Relaxed surfaces of Fe5Co (P4/mmm)

Miller indices refer to the conventional cell with roughly a = 2.9 Å, c = 8.6 Å. A slab's termination, or an adsorbate's site, needn't be the most stable one. Unless it was free, the lattice is the bulk crystal's, which may come from another functional.

A (103) slab (6 Co and 30 Fe atoms, net moment 92.7 μB), relaxed in r2SCAN:
36
Lattice="2.8389 0 0 0 12.1122 0 0 0 24.2827" pbc="T T F"
Fe 0 2.028 7.089
Fe 1.419 4.07 7.109
Fe 0 6.09 7.101
Fe 1.419 8.133 7.15
Fe 1.419 12.081 7.103
Co 0 10.115 7.175
Fe 0 0.053 9.109
Fe 1.419 2.068 9.098
Fe 0 4.085 9.101
Fe 1.419 6.127 9.132
Co 0 8.116 9.124
Fe 1.419 10.113 9.098
Fe 1.419 0.072 11.133
Fe 0 2.092 11.125
Co 0 6.124 11.135
Fe 1.419 8.116 11.122
Fe 0 10.16 11.143
Fe 1.419 4.132 11.15
Fe 0 0.091 13.14
Co 0 4.128 13.148
Fe 1.419 6.12 13.132
Fe 1.419 2.135 13.16
Fe 0 8.16 13.157
Fe 1.419 10.179 13.15
Fe 1.419 0.138 15.184
Co 0 2.136 15.159
Fe 1.419 4.124 15.15
Fe 0 6.166 15.181
Fe 1.419 8.183 15.185
Fe 0 10.199 15.173
Co 0 0.136 17.108
Fe 1.419 2.118 17.133
Fe 0 4.161 17.182
Fe 1.419 6.181 17.173
Fe 0 8.223 17.194
Fe 1.419 10.282 17.18

A (110) slab (6 Co and 30 Fe atoms, net moment 92.7 μB), relaxed in r2SCAN:
36
Lattice="4.0148 0 0 0 8.6123 0 0 0 24.1769" pbc="T T F"
Fe 0 1.371 7.091
Fe 2.007 2.869 7.062
Fe 0 4.306 7.078
Fe 2.007 5.744 7.062
Fe 0 7.242 7.091
Co 2.007 0 7.167
Co 0 0 9.087
Fe 2.007 1.41 9.081
Fe 0 2.871 9.064
Fe 2.007 4.306 9.062
Fe 0 5.742 9.064
Fe 2.007 7.203 9.081
Co 2.007 0 11.09
Fe 0 1.406 11.089
Fe 2.007 2.877 11.088
Fe 0 4.306 11.083
Fe 2.007 5.735 11.088
Fe 0 7.207 11.089
Co 0 0 13.087
Fe 2.007 1.406 13.088
Fe 0 2.877 13.089
Fe 2.007 4.306 13.094
Fe 0 5.735 13.089
Fe 2.007 7.207 13.088
Co 2.007 0 15.09
Fe 0 1.41 15.096
Fe 2.007 2.871 15.113
Fe 0 4.306 15.115
Fe 2.007 5.742 15.113
Fe 0 7.203 15.096
Co 0 0 17.01
Fe 2.007 1.371 17.086
Fe 0 2.869 17.115
Fe 2.007 4.306 17.099
Fe 0 5.744 17.115
Fe 2.007 7.242 17.086

A (001) slab (2 Co and 10 Fe atoms, net moment 31.5 μB), relaxed in r2SCAN with the first 6 atoms held:
12
Lattice="2.8389 0 0 0 2.8389 0 0 0 29.9295" pbc="T T F"
Co 0 0 11.376
Fe 1.419 1.419 12.776
Fe 0 0 14.247
Fe 1.419 1.419 15.682
Fe 0 0 17.118
Fe 1.419 1.419 18.589
Fe 1.419 1.419 7.128
Fe 0 0 8.494
Fe 1.419 1.419 9.983
Co 0 0 19.975
Fe 1.419 1.419 21.403
Fe 0 0 22.816

A (102) slab (10 Co and 50 Fe atoms, net moment 155.5 μB), relaxed in r2SCAN:
60
Lattice="2.8389 0 0 0 20.631 0 0 0 25.9908" pbc="T T F"
Fe 1.419 2.885 7.191
Fe 0 0.866 7.476
Fe 0 11.2 7.573
Fe 1.419 9.174 7.883
Fe 1.419 19.459 7.879
Co 0 7.235 8.317
Co 0 17.54 8.321
Fe 1.419 5.267 8.601
Fe 1.419 15.594 8.654
Fe 0 13.551 8.969
Fe 0 3.258 9.062
Fe 1.419 1.269 9.45
Fe 1.419 11.591 9.456
Fe 0 9.6 9.85
Fe 0 19.919 9.831
Fe 1.419 7.582 10.202
Fe 1.419 17.898 10.209
Co 0 5.626 10.594
Co 0 15.933 10.604
Fe 1.419 3.683 11.047
Fe 1.419 13.988 11.012
Fe 0 1.676 11.431
Fe 0 11.996 11.435
Fe 1.419 10.013 11.826
Fe 1.419 20.324 11.818
Fe 0 8.025 12.207
Fe 0 18.339 12.203
Fe 1.419 6.017 12.565
Fe 1.419 16.326 12.572
Co 0 4.065 12.995
Co 0 14.381 12.995
Fe 1.419 2.114 13.426
Fe 1.419 12.435 13.419
Fe 0 0.106 13.784
Fe 0 10.423 13.788
Fe 1.419 8.438 14.172
Fe 1.419 18.749 14.165
Fe 0 6.455 14.56
Fe 0 16.766 14.556
Fe 1.419 4.447 14.944
Fe 1.419 14.774 14.979
Co 0 2.504 15.397
Co 0 12.829 15.387
Fe 1.419 0.548 15.789
Fe 1.419 10.863 15.782
Fe 0 19.161 16.141
Fe 0 8.842 16.16
Fe 1.419 6.862 16.541
Fe 1.419 17.17 16.534
Fe 0 4.873 16.929
Fe 0 15.211 17.022
Fe 1.419 13.168 17.337
Fe 1.419 2.863 17.389
Co 0 0.896 17.674
Co 0 11.221 17.67
Fe 1.419 9.302 18.112
Fe 1.419 19.588 18.108
Fe 0 17.562 18.418
Fe 0 7.264 18.515
Fe 1.419 5.246 18.8

A (101) slab (4 Co and 20 Fe atoms, net moment 63 μB), relaxed in r2SCAN:
24
Lattice="2.8389 0 0 0 9.0682 0 0 0 24.0481" pbc="T T F"
Fe 0 5.615 7.148
Fe 1.419 0.925 7.184
Fe 1.419 3.679 7.891
Co 0 8.207 8.001
Fe 0 1.87 8.861
Fe 1.419 6.425 8.9
Fe 0 4.564 9.75
Fe 1.419 0.003 9.761
Fe 1.419 2.77 10.671
Co 0 7.3 10.698
Fe 0 0.958 11.573
Fe 1.419 5.51 11.574
Fe 0 3.666 12.475
Fe 1.419 8.183 12.475
Fe 1.419 1.854 13.377
Co 0 6.392 13.35
Fe 0 0.061 14.299
Fe 1.419 4.621 14.287
Fe 1.419 7.268 15.148
Fe 0 2.754 15.187
Co 0 5.485 16.047
Fe 1.419 0.946 16.157
Fe 1.419 3.699 16.864
Fe 0 8.077 16.9

A (100) slab (4 Co and 20 Fe atoms, net moment 63.6 μB), relaxed in r2SCAN with the first 12 atoms held:
24
Lattice="2.8389 0 0 0 8.6123 0 0 0 24.0761" pbc="T T F"
Co 0 0 9.909
Fe 0 2.871 9.909
Fe 0 5.741 9.909
Fe 1.419 1.4 11.328
Fe 1.419 4.306 11.328
Fe 1.419 7.212 11.328
Co 0 0 12.748
Fe 0 2.871 12.748
Fe 0 5.741 12.748
Fe 1.419 1.4 14.167
Fe 1.419 4.306 14.167
Fe 1.419 7.212 14.167
Fe 0 2.894 7.093
Fe 0 5.719 7.093
Co 0 0 7.154
Fe 1.419 1.392 8.451
Fe 1.419 4.306 8.461
Fe 1.419 7.22 8.451
Co 0 0 15.628
Fe 0 2.866 15.628
Fe 0 5.746 15.628
Fe 1.419 1.443 16.945
Fe 1.419 7.17 16.945
Fe 1.419 4.306 16.992

A (203) slab (9 Co and 45 Fe atoms, net moment 141.2 μB), relaxed in r2SCAN with the first 24 atoms held:
54
Lattice="2.8389 0 0 0 19.2152 0 0 0 26.2277" pbc="T T F"
Fe 0 3.888 10.887
Fe 0 10.294 10.887
Co 0 16.699 10.887
Fe 1.419 1.973 11.523
Fe 1.419 8.346 11.508
Fe 1.419 14.815 11.539
Fe 0 0.057 12.16
Co 0 6.462 12.16
Fe 0 12.867 12.159
Fe 1.419 4.578 12.811
Fe 1.419 10.951 12.796
Fe 1.419 17.324 12.78
Fe 0 2.63 13.432
Fe 0 9.035 13.432
Co 0 15.44 13.432
Fe 1.419 0.714 14.068
Fe 1.419 7.088 14.052
Fe 1.419 13.556 14.084
Co 0 5.204 14.704
Fe 0 11.609 14.704
Fe 0 18.014 14.704
Fe 1.419 9.693 15.341
Fe 1.419 16.066 15.325
Fe 1.419 3.32 15.356
Fe 0 2.62 7.162
Fe 1.419 0.649 7.723
Fe 1.419 7.143 7.802
Fe 0 5.16 8.273
Fe 0 11.636 8.412
Co 0 17.996 8.41
Fe 1.419 9.646 8.933
Fe 1.419 3.256 8.973
Fe 1.419 16.108 8.996
Fe 0 1.328 9.616
Co 0 7.734 9.605
Fe 0 14.126 9.557
Fe 1.419 12.224 10.244
Fe 1.419 18.589 10.234
Fe 1.419 5.828 10.26
Fe 0 1.357 15.991
Fe 0 7.762 15.978
Co 0 14.183 15.978
Fe 1.419 5.81 16.648
Fe 1.419 12.274 16.609
Fe 1.419 18.648 16.618
Co 0 3.901 17.184
Fe 0 10.345 17.337
Fe 0 16.703 17.25
Fe 1.419 8.341 17.797
Fe 1.419 2.049 17.87
Fe 1.419 14.743 17.902
Co 0 12.832 18.395
Fe 0 0.073 18.519
Fe 1.419 17.322 19.059

A (210) slab (9 Co and 45 Fe atoms, net moment 141 μB), relaxed in r2SCAN with the first 24 atoms held:
54
Lattice="6.3479 0 0 0 8.6123 0 0 0 24.9315" pbc="T T F"
Fe 3.174 1.4 10.244
Fe 3.174 4.306 10.244
Fe 3.174 7.212 10.244
Co 5.078 0 10.879
Fe 5.078 2.871 10.879
Fe 5.078 5.741 10.879
Fe 0.635 1.4 11.514
Fe 0.635 4.306 11.514
Fe 0.635 7.212 11.514
Co 2.539 0 12.148
Fe 2.539 2.871 12.148
Fe 2.539 5.741 12.148
Fe 4.444 1.4 12.783
Fe 4.444 4.306 12.783
Fe 4.444 7.212 12.783
Co 0 0 13.418
Fe 0 2.871 13.418
Fe 0 5.741 13.418
Fe 1.904 1.4 14.053
Fe 1.904 4.306 14.053
Fe 1.904 7.212 14.053
Co 3.809 0 14.687
Fe 3.809 2.871 14.687
Fe 3.809 5.741 14.687
Co 6.345 0 7.206
Fe 6.275 2.875 7.157
Fe 6.275 5.738 7.157
Fe 1.858 1.381 7.74
Fe 1.866 4.306 7.672
Fe 1.858 7.231 7.74
Fe 3.814 2.869 8.278
Fe 3.814 5.743 8.278
Co 3.771 0 8.371
Fe 5.695 1.398 8.976
Fe 5.689 4.306 8.967
Fe 5.695 7.214 8.976
Co 1.269 0 9.635
Fe 1.275 2.87 9.596
Fe 1.275 5.742 9.596
Fe 5.712 1.408 15.313
Fe 5.708 4.306 15.331
Fe 5.712 7.205 15.313
Co 1.298 0 15.948
Fe 1.281 2.862 15.961
Fe 1.281 5.75 15.961
Fe 3.194 1.388 16.616
Fe 3.161 4.306 16.65
Fe 3.194 7.225 16.616
Co 5.142 0 17.154
Fe 5.102 2.867 17.248
Fe 5.102 5.745 17.248
Fe 0.668 1.408 17.748
Fe 0.668 7.205 17.748
Fe 0.674 4.306 17.767

A (111) slab (12 Co and 60 Fe atoms, net moment 187.2 μB), relaxed in r2SCAN:
72
Lattice="4.0148 0 0 0 17.6864 0 0 0 25.8699" pbc="T T F"
Fe 0 3.77 7.22
Fe 2.007 5.257 7.379
Fe 0 13.966 7.581
Fe 0 6.604 7.786
Fe 2.007 15.566 7.759
Co 2.007 7.933 8.16
Co 0 16.798 8.167
Fe 2.007 0.475 8.358
Fe 0 9.269 8.38
Fe 2.007 10.721 8.614
Fe 0 1.834 8.733
Fe 2.007 3.252 8.894
Fe 0 12.046 9.063
Fe 2.007 13.485 9.201
Fe 0 4.681 9.349
Fe 2.007 6.11 9.7
Fe 0 14.946 9.689
Co 0 7.478 10.028
Co 2.007 16.334 10.017
Fe 2.007 8.856 10.326
Fe 0 0.007 10.35
Fe 2.007 1.437 10.642
Fe 0 10.254 10.652
Fe 2.007 11.662 10.948
Fe 0 2.823 10.972
Fe 2.007 4.209 11.291
Fe 0 13.064 11.29
Fe 0 5.646 11.643
Fe 2.007 14.499 11.62
Co 2.007 7.024 11.967
Co 0 15.867 11.975
Fe 0 8.39 12.297
Fe 2.007 17.239 12.3
Fe 0 0.982 12.631
Fe 2.007 9.827 12.621
Fe 2.007 2.368 12.943
Fe 0 11.217 12.927
Fe 0 3.758 13.248
Fe 2.007 12.603 13.238
Fe 2.007 5.195 13.573
Fe 0 14.033 13.57
Co 0 6.561 13.903
Co 2.007 15.405 13.895
Fe 2.007 7.939 14.226
Fe 0 16.773 14.25
Fe 2.007 0.521 14.58
Fe 0 9.377 14.579
Fe 0 1.924 14.922
Fe 2.007 10.762 14.898
Fe 2.007 3.331 15.217
Fe 0 12.148 15.228
Fe 0 4.73 15.544
Fe 2.007 13.578 15.52
Co 2.007 6.107 15.842
Co 0 14.938 15.853
Fe 0 7.476 16.17
Fe 2.007 16.326 16.181
Fe 2.007 8.904 16.521
Fe 0 0.1 16.669
Fe 2.007 1.54 16.807
Fe 0 10.333 16.976
Fe 2.007 11.751 17.137
Fe 0 2.864 17.256
Fe 2.007 4.317 17.49
Fe 0 13.11 17.512
Co 0 5.652 17.71
Co 2.007 14.474 17.703
Fe 2.007 6.981 18.084
Fe 0 15.705 18.111
Fe 2.007 17.306 18.288
Fe 0 8.328 18.491
Fe 2.007 9.816 18.65

A (201) slab (16 Co and 80 Fe atoms, net moment 253.6 μB), relaxed in r2SCAN:
96
Lattice="2.8389 0 0 0 34.9141 0 0 0 25.3443" pbc="T T F"
Co 0 0.077 7.181
Fe 1.419 10.104 7.406
Fe 1.419 27.587 7.415
Fe 0 2.812 7.595
Fe 0 20.404 7.573
Fe 1.419 12.979 7.803
Fe 1.419 30.491 7.798
Fe 0 5.726 8.038
Fe 0 23.224 8.02
Fe 1.419 33.333 8.201
Fe 1.419 15.877 8.291
Co 0 8.496 8.489
Co 0 25.951 8.483
Fe 1.419 18.65 8.637
Fe 1.419 1.163 8.713
Fe 0 11.337 8.905
Fe 0 28.808 8.908
Fe 1.419 4.037 9.13
Fe 1.419 21.517 9.141
Fe 0 14.195 9.353
Fe 0 31.645 9.364
Fe 1.419 6.881 9.642
Fe 1.419 24.345 9.647
Co 0 17.018 9.836
Co 0 34.442 9.884
Fe 1.419 9.638 10.092
Fe 1.419 27.1 10.088
Fe 0 19.84 10.314
Fe 0 2.392 10.352
Fe 1.419 12.538 10.555
Fe 1.419 29.987 10.563
Fe 0 5.193 10.807
Fe 0 22.664 10.815
Fe 1.419 15.39 11.041
Fe 1.419 32.829 11.039
Co 0 8.029 11.285
Co 0 25.49 11.283
Fe 1.419 0.689 11.505
Fe 1.419 18.167 11.497
Fe 0 10.874 11.72
Fe 0 28.331 11.726
Fe 1.419 3.555 11.989
Fe 1.419 21.015 11.969
Fe 0 13.711 12.193
Fe 0 31.155 12.201
Fe 1.419 6.416 12.449
Fe 1.419 23.876 12.451
Co 0 16.546 12.659
Co 0 33.979 12.685
Fe 1.419 9.195 12.895
Fe 1.419 26.649 12.893
Fe 0 19.369 13.143
Fe 0 1.899 13.151
Fe 1.419 12.056 13.355
Fe 1.419 29.509 13.375
Fe 0 4.737 13.624
Fe 0 22.194 13.619
Fe 1.419 14.921 13.839
Fe 1.419 32.357 13.848
Co 0 7.581 14.06
Co 0 25.034 14.061
Fe 1.419 0.221 14.303
Fe 1.419 17.696 14.305
Fe 0 10.418 14.537
Fe 0 27.86 14.529
Fe 1.419 3.072 14.789
Fe 1.419 20.538 14.781
Fe 0 13.219 14.993
Fe 0 30.684 15.03
Fe 1.419 5.972 15.253
Fe 1.419 23.424 15.256
Co 0 16.083 15.46
Co 0 33.507 15.508
Fe 1.419 8.73 15.702
Fe 1.419 26.18 15.698
Fe 0 1.415 15.991
Fe 0 18.88 15.98
Fe 1.419 11.574 16.215
Fe 1.419 29.007 16.204
Fe 0 4.273 16.44
Fe 0 21.717 16.436
Fe 1.419 14.448 16.632
Fe 1.419 31.874 16.708
Co 0 7.115 16.855
Co 0 24.573 16.861
Fe 1.419 17.192 17.143
Fe 1.419 34.648 17.054
Fe 0 9.884 17.306
Fe 0 27.3 17.324
Fe 1.419 2.632 17.541
Fe 1.419 20.033 17.546
Fe 0 12.798 17.749
Fe 0 30.12 17.771
Fe 1.419 5.506 17.938
Fe 1.419 22.938 17.93
Co 0 15.534 18.164

A (213) slab (9 Co and 45 Fe atoms, net moment 142.7 μB), relaxed in r2SCAN:
54
Lattice="6.3479 0 0 -1.2696 9.417 0 0 0 23.4575" pbc="T T F"
Fe 3.054 2.425 7.147
Fe 4.921 4.057 7.118
Fe 0.512 5.582 7.109
Fe 2.409 7.206 7.103
Co 1.189 0.935 7.242
Fe 4.329 8.837 7.155
Co 5.068 1.544 8.226
Fe 0.627 3.079 8.206
Fe 2.56 4.673 8.164
Fe 4.472 6.265 8.172
Fe 0.039 7.817 8.168
Fe 1.924 9.407 8.203
Fe 0.626 0.494 9.414
Co 2.523 2.043 9.412
Fe 4.426 3.589 9.417
Fe -0.011 5.18 9.389
Fe 1.901 6.744 9.381
Fe 3.811 8.316 9.403
Fe 4.438 1.023 10.558
Co -0.004 2.563 10.566
Fe 1.901 4.097 10.573
Fe 3.805 5.706 10.557
Fe -0.633 7.273 10.558
Fe 1.269 8.836 10.576
Fe 1.902 1.533 11.73
Co 3.809 3.081 11.729
Fe 5.715 4.629 11.728
Fe 1.274 6.228 11.708
Fe 3.174 7.789 11.729
Fe 5.074 9.351 11.75
Fe 3.812 0.456 12.901
Fe 5.716 2.065 12.884
Co 1.274 3.599 12.892
Fe 3.179 5.139 12.9
Fe 5.079 6.742 12.881
Fe 0.633 8.306 12.9
Fe 3.192 2.573 14.04
Co 5.095 4.119 14.046
Fe 0.644 5.668 14.044
Fe 1.28 0.982 14.068
Fe 2.537 7.263 14.055
Fe 4.447 8.835 14.077
Co 2.55 4.618 15.231
Fe 5.057 1.489 15.294
Fe 0.643 3.083 15.252
Fe 4.424 6.172 15.254
Fe -0.039 7.762 15.289
Fe 1.876 9.314 15.285
Co 0.081 5.227 16.216
Fe 0.758 0.58 16.348
Fe 2.697 2.105 16.34
Fe 4.564 3.737 16.311
Fe 2.019 6.742 16.302
Fe 3.939 8.372 16.354

A (116) slab (9 Co and 45 Fe atoms, net moment 142.3 μB), relaxed in r2SCAN:
54
Lattice="4.0148 0 0 0 14.8067 0 0 0 23.5384" pbc="T T F"
Fe 0 1.506 7.092
Fe 0 3.993 7.121
Fe 0 6.483 7.145
Fe 0 13.813 7.11
Fe 0 8.973 7.234
Co 0 11.42 7.275
Fe 2.007 0.067 8.172
Fe 2.007 2.562 8.18
Fe 2.007 5.031 8.202
Fe 2.007 12.356 8.211
Fe 2.007 7.495 8.268
Co 2.007 9.91 8.268
Fe 0 0.875 9.389
Fe 0 3.346 9.408
Fe 0 10.716 9.447
Fe 0 13.21 9.42
Fe 0 5.826 9.469
Co 0 8.267 9.465
Fe 2.007 1.708 10.571
Fe 2.007 4.198 10.618
Co 2.007 6.642 10.614
Fe 2.007 9.085 10.603
Fe 2.007 11.571 10.62
Fe 2.007 14.046 10.578
Fe 0 0.082 11.728
Fe 0 2.567 11.761
Co 0 5.009 11.769
Fe 0 7.452 11.777
Fe 0 9.937 11.811
Fe 0 12.413 11.769
Fe 2.007 0.934 12.936
Co 2.007 3.376 12.925
Fe 2.007 5.82 12.921
Fe 2.007 13.255 12.918
Fe 2.007 8.31 12.968
Fe 2.007 10.779 12.96
Co 0 1.752 14.073
Fe 0 4.193 14.07
Fe 0 6.673 14.131
Fe 0 9.143 14.149
Fe 0 11.616 14.119
Fe 0 14.109 14.091
Co 2.007 0.109 15.271
Fe 2.007 2.524 15.271
Fe 2.007 4.987 15.337
Fe 2.007 12.469 15.328
Fe 2.007 7.457 15.358
Fe 2.007 9.952 15.367
Fe 0 1.046 16.304
Co 0 13.405 16.263
Fe 0 3.536 16.393
Fe 0 6.026 16.418
Fe 0 8.513 16.447
Fe 0 11.012 16.429

A (112) slab (6 Co and 30 Fe atoms, net moment 94.6 μB), relaxed in r2SCAN:
36
Lattice="4.0148 0 0 0 9.5022 0 0 0 24.4499" pbc="T T F"
Fe 0 2.563 7.199
Fe 0 7.383 7.229
Fe 2.007 4.021 7.632
Co 2.007 8.671 7.769
Fe 0 0.36 8.322
Fe 0 5.162 8.322
Fe 2.007 1.768 8.721
Fe 2.007 6.525 8.814
Fe 0 3.041 9.486
Co 0 7.782 9.523
Fe 2.007 4.359 10.086
Fe 2.007 9.082 10.091
Fe 0 0.905 10.719
Fe 0 5.685 10.741
Fe 2.007 2.204 11.296
Co 2.007 6.962 11.309
Fe 0 3.496 11.914
Fe 0 8.232 11.927
Fe 2.007 0.069 12.536
Fe 2.007 4.835 12.523
Co 0 6.105 13.141
Fe 0 1.361 13.154
Fe 2.007 2.66 13.731
Fe 2.007 7.382 13.709
Fe 0 3.986 14.359
Fe 0 8.708 14.364
Co 2.007 5.285 14.927
Fe 2.007 0.524 14.964
Fe 0 6.542 15.635
Fe 0 1.797 15.729
Fe 2.007 3.205 16.128
Fe 2.007 7.905 16.128
Co 0 4.396 16.681
Fe 0 9.046 16.818
Fe 2.007 5.684 17.221
Fe 2.007 1.002 17.251
